Relaxed structures: Pm-3m ZrRu(110) on R-3 CaSnO3(10-14)

3 cells of ZrRu(110) on 1 of CaSnO3(10-14), with [1-11] along [1-210]; the film is strained by +2.1% and −2.4% in the plane and +0.4% along its normal. The learned potential PET-MAD placed the film on the substrate, for up to three pairs of terminations. DFT then relaxed up to 6 Å on each side of the interface, with the rest of the substrate held and the rest of the film rigid, and the same atoms of each slab alone.

The interface (14 Ca, 42 O, 15 Ru, 14 Sn and 15 Zr atoms), relaxed in r2SCAN+rVV10:
100
Lattice="5.5036 0 0 0 8.1387 0 0 0 44.8" pbc="T T F"
O 3.832 0.21 6.769
O 5.064 5.6 7.393
O 0.91 1.284 7.479
Sn 5.427 7.565 7.738
Ca 5.488 3.33 7.849
Ca 2.918 5.326 8.153
Sn 2.73 0.902 8.29
O 3.362 2.914 8.49
O 1.753 7.175 8.621
O 4.33 8.088 9.387
O 1.128 4.163 9.619
O 2.09 1.298 10.294
O 3.705 5.09 10.345
Sn 2.743 3.206 10.56
Ca 2.737 7.132 10.827
Ca 0.01 0.783 11.093
Sn 0.004 4.688 11.27
O 4.544 2.817 11.479
O 0.659 6.604 11.584
O 1.628 3.708 12.23
O 3.876 7.909 12.611
O 0.962 0.671 13.332
O 4.838 5.008 13.271
Sn 0 6.93 13.562
Ca 0 2.704 13.758
Ca 2.752 4.496 14.061
Sn 2.752 0.269 14.257
O 3.418 2.191 14.548
O 1.79 6.528 14.487
O 4.379 7.429 15.208
O 1.124 3.492 15.589
O 2.086 0.591 16.248
O 3.713 4.393 16.31
Sn 2.752 2.513 16.539
Ca 2.752 6.425 16.736
Ca 0 0.079 17.039
Sn 0 3.991 17.235
O 4.542 2.111 17.465
O 0.666 5.913 17.526
O 1.628 3.012 18.185
O 3.876 7.213 18.567
O 4.838 4.312 19.226
O 0.962 8.114 19.287
Sn 0 6.234 19.517
Ca 0 2.008 19.713
Ca 2.752 3.8 20.016
Sn 2.752 7.713 20.213
O 1.79 5.833 20.442
O 3.418 1.496 20.504
O 4.379 6.734 21.163
O 1.124 2.796 21.544
O 2.083 8.017 22.197
O 3.667 3.713 22.325
Sn 2.741 1.799 22.475
Ca 2.767 5.783 22.761
Ca 0.013 7.567 23.018
Sn 5.499 3.279 23.16
O 4.507 1.413 23.413
O 0.634 5.242 23.425
O 1.567 2.227 24.079
O 3.829 6.484 24.803
O 4.952 3.588 25.131
O 0.949 7.405 25.257
Sn 0.044 5.518 25.435
Ca 2.865 3.195 25.61
Ca 0.038 1.34 25.8
O 1.774 4.922 26.308
O 3.319 1.173 26.421
Sn 2.651 7.163 26.432
O 5.056 5.447 27.453
Zr 1.338 4.45 28.406
Zr 3.189 1.603 28.484
Zr 5.08 7.075 28.796
Ru 0.454 1.647 28.908
Ru 3.932 4.277 28.876
Ru 2.293 7.065 28.984
Zr 5.033 3.034 30.952
Ru 4.124 0.312 31.091
Zr 1.395 0.372 31.061
Ru 2.274 3.032 31.071
Zr 3.182 5.68 31.05
Ru 0.44 5.772 31.068
Ru 0.45 1.675 33.344
Zr 3.202 1.675 33.344
Zr 1.368 4.388 33.344
Ru 4.12 4.388 33.344
Ru 2.285 7.101 33.344
Zr 5.037 7.101 33.344
Zr 1.372 0.314 35.691
Ru 4.121 0.321 35.67
Ru 2.286 3.034 35.67
Zr 5.041 3.027 35.691
Ru 0.452 5.747 35.67
Zr 3.207 5.74 35.691
Ru 0.456 1.675 37.767
Ru 4.125 4.388 37.767
Ru 2.29 7.101 37.767
Zr 3.206 1.668 38.022
Zr 1.372 4.381 38.022
Zr 5.041 7.094 38.022

The strained slab of Pm-3m ZrRu(110) alone (15 Ru and 15 Zr atoms), relaxed in r2SCAN+rVV10:
30
Lattice="5.5036 0 0 0 8.1387 0 0 0 22.4" pbc="T T F"
Zr 3.19 1.679 6.548
Zr 1.355 4.391 6.548
Zr 5.024 7.104 6.548
Ru 0.438 1.679 6.794
Ru 4.107 4.391 6.794
Ru 2.272 7.104 6.794
Zr 1.355 0.322 8.882
Ru 4.107 0.322 8.902
Ru 2.272 3.035 8.902
Zr 5.024 3.035 8.882
Ru 0.438 5.748 8.902
Zr 3.19 5.748 8.882
Ru 0.438 1.679 11.198
Zr 3.19 1.679 11.198
Zr 1.355 4.392 11.198
Ru 4.107 4.392 11.198
Ru 2.273 7.105 11.198
Zr 5.024 7.105 11.198
Zr 1.36 0.318 13.544
Ru 4.109 0.325 13.523
Ru 2.274 3.038 13.523
Zr 5.029 3.031 13.544
Zr 3.195 5.744 13.544
Ru 0.44 5.751 13.523
Ru 0.443 1.68 15.62
Ru 4.113 4.393 15.62
Ru 2.278 7.106 15.62
Zr 3.194 1.672 15.876
Zr 1.359 4.385 15.876
Zr 5.029 7.098 15.876
